Relaxed structures from a DFT study of these cases:
- a Si dangling bond (backed by two Ge and one Si) with B in place of the Si near the interface of HfO2/SiO2 on Si0.75Ge0.25(001) strained to Si
- a Si dangling bond (backed by two Ge and one Si) near the interface of HfO2/SiO2 on Si0.75Ge0.25(001) strained to Si

They can include metastable forms and reference structures, such as a clean host or a free molecule. Learned potentials proposed many of the starting structures, and made any amorphous part.

A periodic cell (BGe22H3Hf33O130Si99, charge -1, net moment 1 μB), relaxed in r2SCAN:
288
Lattice="10.8885 0 0 0 10.8885 0 1.0626 -0.3853 38.1647" pbc="T T T"
O 2.805 2.764 0.083
O 8.312 8.103 0.129
Si 9.454 9.264 0.234
Si 1.545 1.756 0.342
Si 4.023 3.849 0.259
Si 1.984 7.056 0.318
Si 4.06 9.375 0.302
Si 7.222 6.927 0.411
Si 7.63 1.952 0.549
B 8.995 3.425 0.783
Si 0.222 8.12 1.516
Ge 2.8 0.056 1.553
Si 8.491 0.064 1.63
Si 5.677 2.768 1.606
Ge 10.769 2.806 1.613
Ge 8.366 5.213 1.577
Ge 5.59 8.143 1.636
Si 3.031 5.489 1.659
Si 4.284 1.374 2.925
Ge 1.46 4.158 2.931
Si 9.754 6.712 2.901
Si 1.502 9.508 2.975
Ge 7.003 9.611 2.952
Si 9.771 1.296 3.145
Si 6.912 4.108 3.102
Si 4.309 6.793 3.115
Ge 2.881 2.726 4.312
Ge 8.378 8.122 4.301
Si 5.593 0.032 4.361
Si 8.327 2.706 4.385
Si 0.168 5.484 4.405
Si 2.891 8.189 4.368
Si 5.633 5.463 4.503
Si 0.239 10.835 4.458
Si 6.963 1.364 5.726
Si 4.221 4.09 5.747
Si 1.535 6.83 5.732
Si 9.715 9.492 5.737
Si 1.57 1.356 5.789
Si 9.705 4.079 5.758
Si 7.019 6.824 5.809
Si 4.267 9.541 5.759
Ge 8.334 -0.016 7.106
Ge 5.581 2.704 7.113
Si 11.074 2.721 7.141
Ge 2.881 5.465 7.14
Ge 11.042 8.132 7.147
Si 2.947 0.035 7.155
Si 8.387 5.461 7.152
Si 5.638 8.187 7.154
Si 9.714 1.353 8.502
Si 1.519 4.092 8.534
Ge 6.969 4.108 8.515
Si 4.292 6.806 8.526
Si 6.989 9.529 8.549
Ge 1.544 9.553 8.521
Si 4.275 1.363 8.574
Si 9.7 6.786 8.585
Si 5.671 0.02 9.924
Si 11.015 -0.009 9.894
Ge 8.333 2.687 9.925
Si 2.926 2.784 9.889
Si 11.074 5.436 9.938
Si 5.608 5.457 9.928
Ge 2.939 8.164 9.938
Si 8.34 8.174 9.931
Si 1.53 1.384 11.121
Si 4.288 4.105 11.347
Si 9.677 4.099 11.27
Si 1.54 6.796 11.317
Si 6.962 6.818 11.275
Si 9.675 9.535 11.342
Si 4.349 9.552 11.275
Si 6.982 1.336 11.387
Ge 2.935 0.096 12.501
Ge 11.035 2.649 12.537
Si 2.956 5.524 12.697
Ge 8.311 5.464 12.683
Ge 5.659 8.179 12.739
Si 11.076 8.172 12.674
Si 8.318 -0.031 12.791
Si 5.64 2.723 12.754
Ge 1.541 4.062 13.882
Si 1.623 9.586 13.876
Si 4.266 1.322 14.07
Si 9.748 1.311 14.065
Si 9.722 6.838 14.071
Si 6.963 4.093 14.158
Si 4.216 6.9 14.185
Ge 7.015 9.513 14.341
Si 2.623 2.494 15.229
Si 10.896 5.203 15.227
Si 0.527 0.171 15.3
Si 8.691 2.962 15.32
Si 5.823 5.751 15.447
Si 3.239 8.762 15.353
Si 5.034 10.408 15.395
Si 8.235 7.825 15.622
O 1.553 1.368 15.752
O 9.795 4.096 15.809
O 7.046 6.742 15.898
H 0.771 5.814 16.337
O 3.055 3.292 16.582
O 8.159 2.193 16.668
O 11.17 10.246 16.716
H 5.27 -0.05 16.805
O 2.459 8.651 16.834
O 5.106 5.401 16.876
O 8.883 8.065 17.126
Si 1.259 9.364 17.683
Si 2.586 3.374 18.124
O 6.467 3.548 18.074
Si 7.852 2.714 18.166
O 1.061 3.97 18.244
O 10.022 5.906 18.179
Si 5.304 4.652 18.282
Si 9.773 7.497 18.364
O 11.204 8.25 18.389
O 9.22 3.462 18.666
O 2.674 1.899 18.759
O 3.817 4.214 18.8
Si 10.496 4.484 18.815
O 1.941 10.263 18.849
O 7.451 1.496 19.129
O 5.934 5.58 19.458
Si 2.051 0.754 19.693
O 8.995 7.744 19.8
O 11.44 1.278 20.064
O 6.656 10.077 20.157
Si 7.522 0.553 20.424
O 10.723 4.726 20.39
O 9.115 0.259 20.625
O 2.911 0.57 21.047
Si 6.381 5.193 20.968
Si 10.38 1.037 21.233
O 7.825 4.536 21.243
Si 9.191 7.995 21.393
Hf 5.992 8.803 21.485
O 5.279 4.162 21.605
O 6.379 6.665 21.676
O 7.059 1.225 21.811
O 3.245 5.762 21.834
O 10.362 8.956 21.759
Hf 9.712 4.468 21.998
O 4.139 8.235 22.046
O 10.024 2.421 22.076
O 9.316 6.584 22.246
O 7.853 8.576 22.225
O 2.848 3.145 22.336
O 1.542 7.698 22.325
Si 3.884 4.37 22.361
O 11.035 0.284 22.513
Si 3.008 7.19 22.541
O 5.386 10.282 22.747
Hf 3.14 1.036 22.955
O 11.286 4.819 23.316
Hf 0.686 9.237 23.299
Hf 7.579 6.642 23.502
O 2.578 9.957 23.46
Hf 6.573 0.857 23.703
O 4.896 1.962 23.75
O 1.584 1.818 23.903
O 3.835 4.606 24.019
O 6.466 5.014 23.987
Hf 10.429 1.543 24.136
O 8.855 4.87 24.121
O 8.403 1.985 24.175
O 3.343 7.214 24.215
O 5.876 7.622 24.206
Hf 1.84 3.833 24.345
Hf 4.433 9.201 24.299
O 11.456 7.832 24.833
Hf 10.424 6.036 24.908
O 10.631 10.604 24.907
O 8.725 7.457 24.957
O 6.216 10.155 25.061
O 3.711 0.339 25.224
Hf 7.496 3.612 25.184
Hf 5.037 5.928 25.154
O 10.996 3.079 25.43
O 1.376 5.485 25.637
O 6.576 1.679 25.711
Hf 4.537 2.201 25.889
O 2.713 3.014 26.067
O 5.581 4.016 26.095
Hf 2.153 7.322 26.184
O 3.712 8.778 26.2
O 6.697 6.277 26.493
O 3.756 6.029 26.675
O 8.596 9.776 26.692
O 9.785 6.002 26.782
Hf 6.81 -0.238 26.93
O 1.452 0.78 27.016
Hf 8.295 7.594 26.957
O 1.279 9.125 27.039
Hf 10.516 10.424 26.966
O 7.992 3.766 27.073
Hf 3.015 10.478 27.078
O 9.919 1.458 27.199
Hf 0.938 2.72 27.336
O 4.692 0.891 27.515
O 6.488 8.824 27.729
Hf 6.511 4.925 28.069
O 1.949 6.914 28.24
O 9.971 7.955 28.187
O 7.265 1.143 28.355
O 10.386 3.923 28.369
Hf 8.876 2.502 28.549
O 2.242 3.798 28.484
O 4.908 3.681 28.624
Hf 3.382 5.478 28.666
O 8.019 6.189 28.723
Hf 9.953 5.862 28.931
O 5.226 6.401 29.02
O 2.769 9.733 29.039
O 10.616 10.342 29.043
Hf 0.831 8.518 29.153
Hf 5.601 1.89 29.382
O 0.918 1.879 29.505
O 7.303 3.48 29.571
Hf 5.768 8.344 29.57
O 5.412 10.503 29.829
O 3.726 1.521 30.048
O 11.07 6.941 30.276
O 9.278 1.887 30.436
Hf 2.352 2.978 30.372
O 2.898 5.118 30.543
O 7.387 8.25 30.544
Hf 3.607 10.379 30.694
Hf 10.895 0.498 30.758
O 9.546 4.672 30.913
O 4.403 8.491 31.059
O 0.908 9.369 31.055
O 5.853 2.503 31.406
Hf 7.934 3.254 31.573
O 1.946 0.866 31.741
O 1.057 3.693 31.828
Si 10.582 4.515 32.139
Si 7.715 8.419 32.12
O 3.511 3.389 32.228
O 7.049 4.938 32.204
Hf 11.166 7.883 32.33
O 2.397 7.225 32.423
O 9.174 7.84 32.359
O 9.885 0.11 32.45
O 7.477 9.958 32.526
Hf 2.525 5.195 32.634
Si 4.833 2.602 32.687
O 7.814 1.713 32.787
O 11.246 5.83 32.784
O 6.494 7.597 32.911
O 3.185 9.847 32.867
O 4.251 1.112 33.021
Si 8.421 0.264 33.126
Si 2.729 0.492 33.147
O 4.716 5.954 33.098
Hf 4.046 7.965 33.146
O 9.764 3.62 33.249
Si 6.369 5.942 33.239
O 5.439 3.306 34.022
O 11.181 8.747 34.103
O 1.873 0.833 34.428
O 2.435 5.192 34.583
O 7.201 5.827 34.63
O 8.286 0.108 34.746
Si 9.974 3.47 34.928
O 3.405 7.599 34.983
O 11.486 2.909 35.301
O 8.737 2.572 35.385
O 9.24 7.487 35.376
O 3.476 2.534 35.471
O 9.653 4.95 35.47
Si 10.738 8.15 35.537
Si 1.939 1.963 35.608
Si 5.105 2.787 35.562
Si 8.477 6.077 35.625
Si 2.421 6.439 35.618
O 6.193 1.56 35.694
Si 7.82 1.283 35.77
O 11.802 6.976 35.853
O 5.415 3.785 36.806
O 10.798 9.201 36.792
O 1.883 1.192 37.018
O 2.816 5.86 37.078
O 7.811 6.023 37.093
O 8.211 0.892 37.263
H 5.774 9.566 37.258
O 4.007 7.897 37.974

A periodic cell (BGe22H3Hf33O130Si99, charge +1, net moment 1 μB), relaxed in r2SCAN:
288
Lattice="10.8885 0 0 0 10.8885 0 1.0626 -0.3853 38.1647" pbc="T T T"
O 2.781 2.778 0.142
Si 4.01 3.856 0.238
O 8.32 8.092 0.177
Si 9.458 9.259 0.206
Si 1.538 1.743 0.325
Si 1.988 7.054 0.28
Si 4.063 9.387 0.275
Si 7.197 6.94 0.381
Si 7.573 1.893 0.547
B 8.981 3.425 0.899
Si 0.235 8.128 1.502
Si 8.482 0.041 1.643
Ge 2.799 0.054 1.55
Si 5.652 2.754 1.61
Ge 8.376 5.257 1.583
Ge 5.585 8.155 1.632
Ge 10.796 2.807 1.656
Si 3.034 5.499 1.651
Si 4.274 1.361 2.929
Ge 1.483 4.18 2.939
Si 9.784 6.731 2.897
Si 1.509 9.504 2.967
Ge 6.999 9.597 2.961
Si 6.928 4.061 3.098
Si 4.319 6.792 3.102
Si 9.746 1.282 3.162
Ge 2.89 2.729 4.329
Ge 8.394 8.122 4.315
Si 5.592 0.026 4.375
Si 8.329 2.69 4.429
Si 0.172 5.487 4.418
Si 2.902 8.186 4.369
Si 5.666 5.466 4.485
Si 0.257 10.841 4.458
Si 6.956 1.349 5.747
Si 4.25 4.092 5.737
Si 1.547 6.833 5.731
Si 9.727 9.501 5.735
Si 1.576 1.361 5.796
Si 9.715 4.081 5.77
Si 7.034 6.821 5.81
Si 4.268 9.536 5.765
Ge 8.343 -0.023 7.126
Ge 5.587 2.706 7.135
Ge 2.9 5.465 7.142
Si 2.951 0.033 7.164
Si 11.082 2.721 7.155
Si 8.393 5.459 7.168
Ge 11.053 8.137 7.157
Si 5.646 8.183 7.159
Si 9.72 1.353 8.509
Si 1.535 4.092 8.535
Ge 6.978 4.108 8.527
Si 4.304 6.805 8.528
Ge 1.552 9.555 8.528
Si 4.277 1.36 8.581
Si 9.709 6.789 8.588
Si 6.996 9.519 8.556
Si 5.678 0.017 9.931
Si 11.019 -0.011 9.911
Ge 8.341 2.684 9.945
Si 2.933 2.782 9.902
Si 11.087 5.438 9.941
Si 5.615 5.456 9.946
Si 8.348 8.169 9.944
Ge 2.947 8.162 9.951
Si 1.537 1.381 11.127
Si 9.689 4.102 11.271
Si 1.548 6.795 11.322
Si 6.971 6.815 11.285
Si 4.36 9.547 11.279
Si 6.986 1.33 11.395
Si 4.293 4.101 11.357
Si 9.68 9.531 11.35
Ge 2.941 0.092 12.517
Ge 11.042 2.646 12.553
Si 2.962 5.523 12.707
Ge 8.319 5.457 12.703
Si 11.082 8.167 12.683
Si 8.321 -0.037 12.802
Si 5.647 2.72 12.766
Ge 5.669 8.178 12.757
Ge 1.546 4.065 13.885
Si 1.629 9.579 13.878
Si 4.272 1.32 14.077
Si 9.752 1.304 14.067
Si 9.731 6.835 14.078
Si 6.968 4.086 14.169
Si 4.218 6.901 14.189
Ge 7.02 9.512 14.353
Si 2.624 2.497 15.242
Si 10.906 5.201 15.246
Si 0.53 0.161 15.311
Si 8.697 2.95 15.338
Si 3.24 8.76 15.366
Si 5.042 10.412 15.409
Si 5.821 5.747 15.463
Si 8.245 7.82 15.639
O 1.552 1.365 15.733
O 9.804 4.087 15.792
O 7.053 6.736 15.876
H 0.79 5.812 16.346
O 3.051 3.299 16.579
O 8.169 2.173 16.669
O 11.175 10.23 16.709
H 5.288 -0.043 16.814
O 2.458 8.641 16.829
O 5.095 5.413 16.878
O 8.891 8.061 17.126
Si 1.261 9.353 17.697
O 6.476 3.559 18.017
Si 2.585 3.37 18.133
Si 7.849 2.711 18.17
O 1.061 3.969 18.232
O 10.022 5.895 18.154
Si 5.309 4.648 18.284
Si 9.775 7.482 18.375
O 11.208 8.233 18.381
O 9.223 3.456 18.648
O 2.674 1.886 18.735
O 3.824 4.205 18.794
Si 10.496 4.48 18.82
O 1.947 10.259 18.841
O 7.419 1.508 19.13
O 5.947 5.569 19.45
Si 2.057 0.752 19.695
O 8.992 7.729 19.795
O 0.558 1.277 20.051
O 6.657 10.071 20.142
Si 7.519 0.547 20.417
O 10.722 4.732 20.385
O 9.119 0.266 20.584
O 2.923 0.567 21.037
Si 6.387 5.189 20.97
Si 10.378 1.035 21.217
O 7.831 4.529 21.229
Si 9.192 7.992 21.392
Hf 5.993 8.804 21.482
O 5.283 4.158 21.595
O 6.385 6.664 21.667
O 10.369 8.953 21.73
O 7.071 1.212 21.809
O 3.249 5.755 21.824
Hf 9.711 4.465 22
O 4.142 8.229 22.035
O 10.022 2.42 22.058
O 9.317 6.582 22.242
O 7.856 8.578 22.218
O 2.852 3.139 22.324
O 1.544 7.694 22.31
Si 3.887 4.364 22.354
O 11.026 0.279 22.497
Si 3.009 7.183 22.53
O 5.382 10.283 22.739
Hf 3.145 1.033 22.952
O 11.289 4.817 23.306
Hf 0.687 9.232 23.282
O 2.576 9.954 23.448
Hf 7.578 6.643 23.499
Hf 6.574 0.852 23.7
O 4.899 1.961 23.744
O 1.583 1.814 23.89
O 3.837 4.599 24.012
O 6.467 5.013 23.981
Hf 10.429 1.54 24.121
O 8.856 4.865 24.11
O 8.403 1.986 24.167
O 3.343 7.208 24.205
O 5.875 7.62 24.197
Hf 1.841 3.829 24.334
Hf 4.43 9.196 24.289
O 11.456 7.828 24.819
Hf 10.426 6.032 24.898
O 10.632 10.602 24.894
O 8.726 7.454 24.951
Hf 5.034 5.926 25.145
O 6.212 10.15 25.054
O 3.707 0.34 25.213
Hf 7.497 3.609 25.176
O 10.994 3.076 25.418
O 1.375 5.481 25.629
O 6.577 1.675 25.707
Hf 4.537 2.204 25.878
O 2.71 3.012 26.059
O 5.581 4.015 26.093
Hf 2.15 7.32 26.169
O 3.709 8.775 26.189
O 6.694 6.277 26.487
O 3.755 6.028 26.669
O 8.597 9.771 26.681
O 9.782 5.996 26.772
Hf 6.814 -0.243 26.918
Hf 8.293 7.591 26.945
Hf 10.516 10.423 26.947
O 1.449 0.78 27.013
O 1.275 9.123 27.026
O 7.989 3.762 27.069
Hf 3.014 10.479 27.06
O 9.917 1.456 27.189
Hf 0.933 2.72 27.316
O 4.684 0.896 27.51
O 6.492 8.82 27.724
Hf 6.504 4.924 28.057
O 1.934 6.904 28.229
O 9.97 7.947 28.178
O 7.259 1.134 28.351
O 10.382 3.917 28.368
Hf 8.869 2.497 28.532
O 2.236 3.795 28.479
O 4.899 3.679 28.623
Hf 3.376 5.477 28.65
O 8.018 6.177 28.719
Hf 9.951 5.86 28.909
O 5.219 6.4 29.015
O 2.769 9.719 29.022
O 10.613 10.336 29.032
Hf 0.83 8.516 29.133
Hf 5.592 1.881 29.362
O 0.916 1.875 29.509
O 7.292 3.469 29.564
Hf 5.767 8.341 29.558
O 5.397 10.49 29.818
O 3.723 1.512 30.056
O 11.058 6.947 30.278
O 9.266 1.877 30.431
Hf 2.352 2.975 30.358
O 2.893 5.122 30.537
O 7.386 8.253 30.541
Hf 10.89 0.496 30.737
Hf 3.59 10.366 30.676
O 9.538 4.655 30.925
O 0.926 9.369 31.042
O 4.404 8.485 31.064
O 5.858 2.479 31.407
Hf 7.927 3.243 31.545
O 1.944 0.862 31.746
O 1.064 3.692 31.827
Si 10.587 4.511 32.136
Si 7.713 8.427 32.114
O 3.518 3.392 32.223
O 7.05 4.926 32.207
Hf 11.162 7.879 32.293
O 9.891 0.099 32.445
O 2.395 7.225 32.421
O 9.171 7.853 32.373
O 7.469 9.965 32.532
Hf 2.526 5.195 32.607
Si 4.834 2.595 32.675
O 7.832 1.728 32.813
O 11.244 5.831 32.781
O 6.497 7.597 32.911
O 3.188 9.846 32.878
Si 8.428 0.266 33.109
Si 2.728 0.489 33.142
O 4.245 1.123 33.061
O 4.718 5.951 33.101
Hf 4.049 7.968 33.121
Si 6.369 5.943 33.224
O 9.795 3.619 33.272
O 5.439 3.3 34.022
O 11.199 8.731 34.095
O 1.872 0.838 34.432
O 2.422 5.179 34.577
O 7.205 5.823 34.626
O 8.308 0.11 34.743
Si 9.991 3.481 34.924
O 3.409 7.597 34.985
O 8.763 2.587 35.432
O 11.489 2.915 35.355
O 9.244 7.488 35.4
O 3.485 2.52 35.518
Si 5.112 2.779 35.544
O 9.663 4.95 35.502
Si 10.751 8.139 35.515
Si 1.942 1.964 35.599
Si 8.48 6.075 35.602
Si 2.425 6.435 35.588
Si 7.839 1.289 35.741
O 6.213 1.568 35.721
O 11.813 6.98 35.893
O 5.412 3.775 36.81
O 10.785 9.199 36.786
O 1.865 1.197 37.03
O 2.829 5.849 37.063
O 7.807 6.019 37.085
O 8.24 0.884 37.248
H 5.782 9.584 37.241
O 4.015 7.901 37.976

A periodic cell (BGe22H3Hf33O130Si99, charge +2), relaxed in r2SCAN:
288
Lattice="10.8885 0 0 0 10.8885 0 1.0626 -0.3853 38.1647" pbc="T T T"
O 2.788 2.777 0.161
Si 4.014 3.858 0.224
O 8.326 8.093 0.198
Si 9.462 9.26 0.191
Si 1.544 1.742 0.312
Si 1.992 7.051 0.262
Si 4.071 9.389 0.26
Si 7.203 6.939 0.369
Si 7.575 1.891 0.529
B 8.986 3.421 0.886
Ge 2.806 0.053 1.545
Si 0.242 8.13 1.499
Si 8.485 0.042 1.643
Si 5.659 2.758 1.61
Ge 8.381 5.253 1.582
Ge 5.589 8.157 1.627
Ge 10.801 2.809 1.651
Si 3.035 5.5 1.651
Si 4.277 1.363 2.918
Ge 1.484 4.184 2.929
Si 9.791 6.731 2.883
Si 1.512 9.509 2.96
Ge 7.001 9.599 2.952
Si 6.929 4.066 3.096
Si 4.32 6.798 3.095
Si 9.745 1.29 3.156
Ge 2.893 2.732 4.332
Ge 8.399 8.121 4.316
Si 5.595 0.029 4.377
Si 8.33 2.696 4.432
Si 0.171 5.486 4.421
Si 2.903 8.192 4.369
Si 0.258 -0.041 4.454
Si 5.666 5.47 4.483
Si 6.959 1.351 5.744
Si 4.253 4.095 5.732
Si 1.549 6.834 5.724
Si 9.73 9.504 5.728
Si 1.577 1.362 5.793
Si 9.716 4.083 5.771
Si 7.035 6.822 5.806
Si 4.27 9.539 5.762
Ge 8.345 -0.023 7.132
Ge 5.59 2.709 7.141
Ge 2.901 5.465 7.148
Si 2.953 0.035 7.167
Si 11.085 2.724 7.159
Si 8.394 5.462 7.171
Ge 11.055 8.14 7.16
Si 5.649 8.186 7.161
Si 9.722 1.354 8.508
Si 1.537 4.093 8.537
Ge 6.981 4.111 8.528
Si 4.307 6.807 8.525
Ge 1.554 9.557 8.527
Si 4.277 1.362 8.581
Si 9.709 6.793 8.586
Si 6.997 9.52 8.557
Si 5.679 0.02 9.936
Si 11.02 -0.011 9.919
Si 2.934 2.783 9.91
Si 11.088 5.442 9.945
Ge 8.343 2.683 9.957
Si 5.616 5.458 9.956
Ge 2.949 8.162 9.957
Si 8.349 8.171 9.95
Si 1.539 1.381 11.129
Si 9.691 4.105 11.272
Si 1.549 6.797 11.323
Si 6.973 6.817 11.288
Si 4.363 9.545 11.279
Si 6.986 1.33 11.4
Si 4.294 4.101 11.363
Si 9.68 9.531 11.354
Ge 2.941 0.09 12.531
Ge 11.044 2.646 12.568
Si 2.962 5.525 12.714
Ge 8.319 5.456 12.719
Si 11.081 8.166 12.69
Si 8.321 -0.039 12.809
Si 5.649 2.722 12.776
Ge 5.672 8.18 12.77
Ge 1.545 4.071 13.89
Si 1.628 9.576 13.883
Si 4.273 1.321 14.085
Si 9.752 1.302 14.07
Si 9.733 6.834 14.084
Si 6.968 4.085 14.178
Si 4.216 6.904 14.193
Ge 7.021 9.514 14.361
Si 0.528 0.158 15.325
Si 2.621 2.501 15.256
Si 10.909 5.203 15.265
Si 8.697 2.945 15.355
Si 3.237 8.761 15.381
Si 5.044 10.417 15.424
Si 5.817 5.747 15.479
O 1.547 1.367 15.726
Si 8.248 7.819 15.655
O 9.806 4.084 15.787
O 7.053 6.737 15.867
H 0.798 5.814 16.359
O 3.045 3.306 16.583
O 8.169 2.163 16.674
O 11.176 10.221 16.712
H 5.299 -0.038 16.826
O 2.455 8.637 16.833
O 5.085 5.421 16.884
O 8.894 8.06 17.131
Si 1.26 9.348 17.714
O 6.473 3.564 17.988
Si 2.579 3.37 18.145
O 10.02 5.89 18.144
Si 7.841 2.712 18.179
O 1.055 3.969 18.229
Si 5.308 4.647 18.293
Si 9.774 7.474 18.389
O 11.207 8.225 18.383
O 9.218 3.456 18.64
O 2.67 1.881 18.728
O 3.822 4.204 18.796
Si 10.491 4.479 18.828
O 1.95 10.26 18.843
O 7.397 1.514 19.134
O 5.954 5.564 19.449
Si 2.058 0.753 19.704
O 8.986 7.722 19.797
O 0.557 1.276 20.05
O 6.653 10.07 20.138
Si 7.514 0.545 20.42
O 10.718 4.738 20.386
O 9.117 0.273 20.563
O 2.928 0.567 21.038
Si 6.389 5.19 20.975
Si 10.372 1.036 21.214
O 7.832 4.526 21.223
Si 9.19 7.994 21.396
Hf 5.989 8.808 21.489
O 5.282 4.159 21.592
O 6.389 6.667 21.664
O 10.373 8.953 21.714
O 7.074 1.207 21.813
O 3.248 5.754 21.82
Hf 9.707 4.465 22.009
O 4.139 8.228 22.025
O 10.018 2.422 22.052
O 9.314 6.583 22.242
O 7.857 8.584 22.22
O 2.854 3.137 22.322
O 1.542 7.693 22.305
Si 3.887 4.364 22.354
O 11.013 0.277 22.494
Si 3.007 7.183 22.525
O 5.374 10.288 22.741
Hf 3.148 1.034 22.959
O 11.289 4.819 23.304
Hf 0.685 9.23 23.276
O 2.572 9.954 23.445
Hf 7.577 6.648 23.503
Hf 6.573 0.852 23.706
O 4.901 1.966 23.747
O 1.58 1.813 23.885
O 3.835 4.601 24.01
O 6.466 5.016 23.978
Hf 10.426 1.538 24.121
O 8.856 4.865 24.105
O 8.401 1.988 24.165
O 3.341 7.21 24.201
O 5.872 7.625 24.191
Hf 1.84 3.829 24.332
Hf 4.425 9.198 24.29
O 11.455 7.827 24.814
Hf 10.425 6.032 24.898
O 10.631 10.601 24.892
O 8.728 7.456 24.951
Hf 5.032 5.928 25.141
O 6.208 10.15 25.055
O 3.704 0.341 25.207
Hf 7.495 3.61 25.174
O 10.992 3.078 25.414
O 1.375 5.48 25.627
O 6.576 1.675 25.709
Hf 4.536 2.207 25.88
O 2.708 3.012 26.056
O 5.58 4.017 26.089
Hf 2.147 7.32 26.165
O 3.707 8.776 26.188
O 6.693 6.277 26.483
O 3.754 6.029 26.666
O 8.595 9.771 26.679
O 9.781 5.993 26.772
Hf 6.811 -0.246 26.919
Hf 8.29 7.592 26.945
Hf 10.513 10.423 26.943
O 1.446 0.781 27.012
O 1.271 9.123 27.023
O 7.986 3.761 27.068
Hf 3.011 10.48 27.056
O 9.915 1.457 27.184
Hf 0.93 2.721 27.311
O 4.68 0.895 27.509
O 6.493 8.814 27.723
Hf 6.501 4.923 28.053
O 1.928 6.901 28.226
O 9.967 7.945 28.177
O 7.256 1.131 28.351
O 10.378 3.915 28.369
Hf 8.866 2.494 28.527
O 2.234 3.793 28.477
O 4.896 3.673 28.617
Hf 3.372 5.476 28.643
O 8.016 6.175 28.718
Hf 9.949 5.859 28.904
O 5.215 6.396 29.013
O 2.765 9.715 29.016
O 10.611 10.335 29.03
Hf 0.828 8.515 29.126
Hf 5.588 1.879 29.356
O 0.913 1.873 29.51
O 7.288 3.467 29.562
Hf 5.768 8.336 29.554
O 5.391 10.481 29.811
O 3.722 1.508 30.058
O 11.054 6.948 30.279
O 9.26 1.874 30.43
Hf 2.351 2.971 30.353
O 2.89 5.122 30.535
O 7.385 8.252 30.541
Hf 10.887 0.494 30.732
Hf 3.585 10.361 30.668
O 9.534 4.649 30.931
O 0.93 9.368 31.038
O 4.402 8.48 31.064
O 5.86 2.47 31.406
Hf 7.925 3.239 31.537
O 1.944 0.861 31.748
O 1.066 3.691 31.828
Si 10.588 4.507 32.137
Si 7.711 8.429 32.111
O 3.52 3.393 32.22
O 7.05 4.922 32.208
Hf 11.159 7.875 32.278
O 9.891 0.096 32.444
O 2.393 7.224 32.422
O 9.169 7.857 32.381
O 7.465 9.967 32.532
Hf 2.525 5.195 32.596
Si 4.834 2.594 32.669
O 7.835 1.733 32.824
O 11.243 5.83 32.781
O 6.496 7.597 32.911
O 3.192 9.846 32.88
Si 8.429 0.267 33.103
Si 2.73 0.488 33.139
O 4.244 1.128 33.075
O 4.717 5.95 33.101
Hf 4.05 7.967 33.111
Si 6.368 5.943 33.218
O 9.804 3.616 33.281
O 5.439 3.302 34.018
O 11.208 8.725 34.092
O 1.875 0.836 34.434
O 2.416 5.174 34.574
O 7.206 5.823 34.624
O 8.312 0.106 34.742
Si 9.997 3.48 34.926
O 3.413 7.596 34.988
O 11.494 2.917 35.369
O 9.248 7.487 35.41
O 3.489 2.52 35.535
O 8.775 2.583 35.452
Si 5.114 2.779 35.532
O 9.665 4.947 35.512
Si 10.758 8.135 35.504
Si 1.945 1.965 35.592
Si 8.483 6.072 35.591
Si 2.427 6.433 35.575
Si 7.841 1.288 35.73
O 6.217 1.572 35.726
O 11.82 6.984 35.911
O 5.414 3.776 36.807
O 10.784 9.201 36.781
O 1.868 1.196 37.03
O 2.835 5.842 37.057
O 7.809 6.02 37.083
O 8.23 0.872 37.247
H 5.788 9.586 37.227
O 4.023 7.9 37.981
